Relaxed structures from a DFT study of SiH3(NMe2) adsorbed on bare TiN(100)

They can include metastable forms and reference structures, such as a clean host or a free molecule. Learned potentials proposed many of the starting structures, and made any amorphous part.

A slab (C2H9N53SiTi52), relaxed in r2SCAN+rVV10 with the first 52 atoms held:
117
Lattice="10.77 0 0 0 10.77 0 0 0 27" pbc="T T F"
N 0 0 5
Ti 2.071 0.414 5
N 4.142 0.828 5
Ti 6.213 1.243 5
N 8.285 1.657 5
Ti 10.356 2.071 5
N 1.657 2.485 5
Ti 3.728 2.9 5
N 5.799 3.314 5
Ti 7.87 3.728 5
N 9.941 4.142 5
Ti 1.243 4.557 5
N 3.314 4.971 5
Ti 5.385 5.385 5
N 7.456 5.799 5
Ti 9.527 6.213 5
N 0.828 6.628 5
Ti 2.9 7.042 5
N 4.971 7.456 5
Ti 7.042 7.87 5
N 9.113 8.285 5
Ti 0.414 8.699 5
N 2.485 9.113 5
Ti 4.557 9.527 5
N 6.628 9.941 5
Ti 8.699 10.356 5
Ti 0 0 7.112
N 2.071 0.414 7.112
Ti 4.142 0.828 7.112
N 6.213 1.243 7.112
Ti 8.285 1.657 7.112
N 10.356 2.071 7.112
Ti 1.657 2.485 7.112
N 3.728 2.9 7.112
Ti 5.799 3.314 7.112
N 7.87 3.728 7.112
Ti 9.941 4.142 7.112
N 1.243 4.557 7.112
Ti 3.314 4.971 7.112
N 5.385 5.385 7.112
Ti 7.456 5.799 7.112
N 9.527 6.213 7.112
Ti 0.828 6.628 7.112
N 2.9 7.042 7.112
Ti 4.971 7.456 7.112
N 7.042 7.87 7.112
Ti 9.113 8.285 7.112
N 0.414 8.699 7.112
Ti 2.485 9.113 7.112
N 4.557 9.527 7.112
Ti 6.628 9.941 7.112
N 8.699 10.356 7.112
Ti 2.073 0.413 9.221
N 4.143 0.827 9.239
Ti 6.214 1.234 9.228
N 8.285 1.653 9.238
Ti 10.356 2.067 9.22
N 1.656 2.484 9.237
Ti 3.728 2.899 9.22
N 5.8 3.312 9.238
Ti 7.869 3.73 9.216
N 9.94 4.145 9.238
Ti 1.242 4.555 9.219
N 3.314 4.971 9.237
Ti 5.384 5.387 9.219
N 7.456 5.802 9.238
Ti 9.523 6.23 9.23
N 0.827 6.628 9.239
Ti 2.898 7.042 9.219
N 4.973 7.458 9.237
Ti 7.056 7.883 9.244
N 9.113 8.285 9.246
Ti 0.397 8.696 9.23
N 2.484 9.112 9.239
Ti 4.567 9.528 9.226
N 6.629 9.942 9.232
Ti 8.694 10.338 9.235
N 10.769 10.768 9.235
Ti 0.005 0.005 11.222
Ti 4.139 0.828 11.23
Ti 8.283 1.667 11.223
Ti 1.655 2.486 11.228
Ti 5.799 3.312 11.228
Ti 9.942 4.139 11.225
Ti 3.315 4.969 11.228
Ti 7.452 5.788 11.224
Ti 0.833 6.623 11.226
Ti 4.958 7.45 11.224
Ti 2.488 9.112 11.225
Ti 9.119 8.287 11.322
Ti 6.623 9.943 11.255
N 2.072 0.415 11.386
N 6.21 1.251 11.382
N 10.356 2.071 11.387
N 3.727 2.899 11.383
N 7.869 3.728 11.386
N 1.243 4.554 11.384
N 5.383 5.383 11.384
N 9.53 6.203 11.375
N 2.899 7.039 11.385
N 7.037 7.864 11.378
N 0.423 8.698 11.382
N 4.548 9.524 11.384
N 8.701 10.368 11.359
H 6.723 9.86 13.416
N 9.009 8.429 13.727
H 9.385 10.509 13.811
H 0.06 9.474 13.867
H 8.98 6.331 14.017
H 6.507 7.432 14.003
H 10.578 7.074 14.094
Si 7.298 8.674 14.123
C 9.798 9.582 14.214
C 9.528 7.205 14.37
H 9.796 9.634 15.309
H 9.465 7.267 15.465
H 7.273 9.086 15.56

A slab (C2H9N53SiTi52), relaxed in rev-vdW-DF2 with the first 52 atoms held:
117
Lattice="10.7851 0 0 0 10.7851 0 0 0 27.0378" pbc="T T F"
N 0 0 5.007
Ti 2.074 0.415 5.007
N 4.148 0.829 5.007
Ti 6.222 1.245 5.007
N 8.297 1.659 5.007
Ti 10.37 2.074 5.007
N 1.659 2.489 5.007
Ti 3.733 2.904 5.007
N 5.807 3.319 5.007
Ti 7.881 3.733 5.007
N 9.955 4.148 5.007
Ti 1.245 4.563 5.007
N 3.319 4.978 5.007
Ti 5.393 5.393 5.007
N 7.466 5.807 5.007
Ti 9.54 6.222 5.007
N 0.829 6.637 5.007
Ti 2.904 7.052 5.007
N 4.978 7.466 5.007
Ti 7.052 7.881 5.007
N 9.126 8.297 5.007
Ti 0.415 8.711 5.007
N 2.489 9.126 5.007
Ti 4.563 9.54 5.007
N 6.637 9.955 5.007
Ti 8.711 10.37 5.007
Ti 0 0 7.122
N 2.074 0.415 7.122
Ti 4.148 0.829 7.122
N 6.222 1.245 7.122
Ti 8.297 1.659 7.122
N 10.37 2.074 7.122
Ti 1.659 2.489 7.122
N 3.733 2.904 7.122
Ti 5.807 3.319 7.122
N 7.881 3.733 7.122
Ti 9.955 4.148 7.122
N 1.245 4.563 7.122
Ti 3.319 4.978 7.122
N 5.393 5.393 7.122
Ti 7.466 5.807 7.122
N 9.54 6.222 7.122
Ti 0.829 6.637 7.122
N 2.904 7.052 7.122
Ti 4.978 7.466 7.122
N 7.052 7.881 7.122
Ti 9.126 8.297 7.122
N 0.415 8.711 7.122
Ti 2.489 9.126 7.122
N 4.563 9.54 7.122
Ti 6.637 9.955 7.122
N 8.711 10.37 7.122
Ti 2.06 0.403 9.243
N 4.146 0.83 9.248
Ti 6.224 1.252 9.22
N 8.299 1.657 9.248
Ti 10.371 2.059 9.232
Ti 3.739 2.905 9.223
N 5.807 3.319 9.247
Ti 7.875 3.735 9.22
N 9.955 4.148 9.249
Ti 1.244 4.575 9.234
Ti 5.39 5.386 9.222
N 7.469 5.808 9.247
Ti 9.552 6.245 9.246
Ti 2.882 7.052 9.242
N 4.979 7.465 9.249
Ti 7.068 7.882 9.236
N 2.49 9.124 9.248
Ti 4.558 9.541 9.229
N 6.638 9.957 9.248
Ti 8.733 10.358 9.246
N 1.659 2.49 9.251
N 3.316 4.979 9.251
N 0.827 6.639 9.253
N 9.126 8.298 9.254
Ti 0.412 8.711 9.261
N 0.003 10.783 9.252
Ti 4.147 0.846 11.238
Ti 8.284 1.662 11.237
Ti 1.666 2.508 11.243
Ti 5.807 3.318 11.241
Ti 9.948 4.124 11.236
Ti 3.33 4.981 11.245
Ti 7.466 5.788 11.236
Ti 5 7.457 11.239
Ti 2.606 9.14 11.249
Ti 6.614 9.969 11.236
Ti 10.775 0.092 11.306
Ti 0.835 6.543 11.307
Ti 9.008 8.282 11.312
N 2.09 0.418 11.387
N 6.223 1.254 11.392
N 10.363 2.085 11.412
N 3.74 2.904 11.391
N 7.873 3.733 11.391
N 1.25 4.551 11.413
N 5.39 5.384 11.392
N 9.528 6.209 11.366
N 2.917 7.054 11.387
N 7.034 7.873 11.42
N 0.433 8.715 11.393
N 4.579 9.55 11.404
N 8.696 10.379 11.366
H 0.686 7.098 13.213
Si 0.371 8.703 13.155
H 0.059 10.309 13.213
N 9.465 8.372 13.722
H 1.721 8.967 13.818
H 9.722 6.276 13.94
H 8.914 10.411 13.938
H 8.068 6.877 14.254
H 7.609 9.232 14.255
C 9.144 7.094 14.381
C 8.688 9.436 14.38
H 9.353 7.144 15.466
H 8.901 9.468 15.464

A slab (C2H9N53SiTi52), relaxed in vdW-DF2 with the first 52 atoms held:
117
Lattice="11.0371 0 0 0 11.0371 0 0 0 27.6696" pbc="T T F"
N 0 0 5.124
Ti 2.122 0.424 5.124
N 4.245 0.849 5.124
Ti 6.367 1.274 5.124
N 8.491 1.698 5.124
Ti 10.613 2.122 5.124
N 1.698 2.547 5.124
Ti 3.821 2.972 5.124
N 5.943 3.396 5.124
Ti 8.065 3.821 5.124
N 10.188 4.245 5.124
Ti 1.274 4.67 5.124
N 3.396 5.094 5.124
Ti 5.519 5.519 5.124
N 7.641 5.943 5.124
Ti 9.763 6.367 5.124
N 0.849 6.792 5.124
Ti 2.972 7.217 5.124
N 5.094 7.641 5.124
Ti 7.217 8.065 5.124
N 9.339 8.491 5.124
Ti 0.424 8.915 5.124
N 2.547 9.339 5.124
Ti 4.67 9.763 5.124
N 6.792 10.188 5.124
Ti 8.915 10.613 5.124
Ti 0 0 7.288
N 2.122 0.424 7.288
Ti 4.245 0.849 7.288
N 6.367 1.274 7.288
Ti 8.491 1.698 7.288
N 10.613 2.122 7.288
Ti 1.698 2.547 7.288
N 3.821 2.972 7.288
Ti 5.943 3.396 7.288
N 8.065 3.821 7.288
Ti 10.188 4.245 7.288
N 1.274 4.67 7.288
Ti 3.396 5.094 7.288
N 5.519 5.519 7.288
Ti 7.641 5.943 7.288
N 9.763 6.367 7.288
Ti 0.849 6.792 7.288
N 2.972 7.217 7.288
Ti 5.094 7.641 7.288
N 7.217 8.065 7.288
Ti 9.339 8.491 7.288
N 0.424 8.915 7.288
Ti 2.547 9.339 7.288
N 4.67 9.763 7.288
Ti 6.792 10.188 7.288
N 8.915 10.613 7.288
Ti 6.371 1.284 9.432
Ti 10.614 2.103 9.447
Ti 3.827 2.975 9.436
Ti 8.058 3.821 9.432
Ti 1.273 4.686 9.449
Ti 5.515 5.51 9.433
Ti 4.665 9.765 9.44
Ti 2.1 0.412 9.464
N 4.242 0.851 9.471
N 8.494 1.694 9.474
N 1.698 2.55 9.477
N 5.943 3.397 9.47
N 10.188 4.244 9.476
N 3.393 5.096 9.476
N 7.645 5.943 9.471
Ti 9.783 6.4 9.474
N 0.846 6.795 9.486
Ti 2.94 7.215 9.463
N 5.096 7.639 9.473
Ti 7.238 8.066 9.45
N 9.34 8.492 9.485
Ti 0.419 8.914 9.503
N 2.548 9.337 9.472
N 6.793 10.19 9.472
Ti 8.946 10.594 9.474
N 0.004 11.034 9.486
Ti 4.238 0.877 11.503
Ti 8.471 1.698 11.504
Ti 1.711 2.58 11.511
Ti 5.943 3.394 11.509
Ti 10.175 4.209 11.503
Ti 3.418 5.101 11.513
Ti 7.641 5.907 11.5
Ti 5.129 7.624 11.502
Ti 2.693 9.35 11.504
Ti 6.753 10.213 11.501
Ti 0.001 0.115 11.598
N 2.146 0.431 11.64
N 6.367 1.284 11.645
N 3.829 2.974 11.645
N 8.056 3.818 11.646
N 5.517 5.508 11.645
N 9.745 6.35 11.621
Ti 0.852 6.677 11.598
N 2.994 7.219 11.64
Ti 9.181 8.477 11.596
N 8.892 10.621 11.62
N 10.606 2.131 11.674
N 1.279 4.66 11.675
N 7.196 8.056 11.677
N 0.459 8.921 11.703
N 4.685 9.774 11.658
H 0.677 7.291 13.491
Si 0.354 8.901 13.476
H 0.053 10.516 13.491
N 9.684 8.572 14.043
H 9.916 6.461 14.281
H 1.587 9.139 14.304
H 9.115 10.617 14.282
H 8.309 7.089 14.693
C 9.385 7.285 14.745
H 7.856 9.437 14.693
C 8.928 9.655 14.746
H 9.668 7.344 15.804
H 9.213 9.704 15.804
